Relaxed point defects in ZnSiAs2 (I-42d)

Each is one defect in a periodic cell, named by the atoms that it adds and removes. Nearby atoms may have rearranged, and its site needn't be the most stable one. Unless it was free, the lattice is the bulk crystal's, which may come from another functional.

One Zn vacancy (As32Si16Zn15), relaxed in r2SCAN:
63
Lattice="-11.2113 0 0 0 -11.2113 0 16.817 16.817 10.9263" pbc="T T T"
Zn -5.606 -11.211 -0.001
Si -8.443 -8.438 0.021
Si -2.768 -2.773 0.021
As -1.385 -1.274 1.211
As 1.385 1.274 1.211
As -7.08 -7.014 1.362
As -1.468 -7.019 1.363
As -4.131 -4.198 1.362
As 1.468 -4.192 1.363
As -7.084 -1.398 1.366
As -4.127 1.398 1.366
Si -2.796 -5.605 2.725
Si 2.796 -5.606 2.725
Zn -5.609 -2.797 2.728
Zn -0.043 -2.734 2.656
Si -2.77 -0.043 2.688
Si 2.77 0.043 2.688
Zn 0.043 2.734 2.656
Zn -5.602 2.797 2.728
As 4.201 -4.275 4.095
As -1.392 -4.25 4.079
As -4.198 -1.337 4.094
As 1.398 -1.326 4.072
As -1.398 1.326 4.072
As 4.198 1.337 4.094
As 1.392 4.25 4.079
As -4.201 4.275 4.095
Zn 2.793 -2.795 5.455
Si 0 0 5.451
Si 5.606 0 5.461
Zn -2.793 2.795 5.455
Zn 2.81 2.812 5.468
Si 0 5.606 5.461
Si 5.606 5.606 5.471
Zn 8.401 8.399 5.468
As 1.33 1.405 6.827
As 6.942 1.408 6.828
As 9.855 4.214 6.843
As 1.357 6.997 6.843
As 4.269 9.803 6.828
As 9.881 9.806 6.827
As 4.28 4.208 6.851
As 6.932 7.004 6.851
Si 5.648 2.835 8.235
Si 11.211 2.81 8.197
Si 5.563 8.376 8.235
Si 11.212 8.401 8.197
Zn 2.809 11.215 8.194
Zn 8.403 11.208 8.194
Zn 2.871 5.647 8.266
Zn 8.341 5.564 8.266
As 12.625 4.137 9.56
As 9.798 7.074 9.56
As 7.003 9.733 9.556
As 12.62 9.736 9.559
As 4.208 12.689 9.556
As 9.803 12.686 9.559
As 6.881 4.22 9.71
As 4.331 6.992 9.71
Si 14.044 8.374 10.902
Zn 5.606 11.211 10.923
Zn 11.211 11.211 10.924
Si 8.379 14.048 10.902
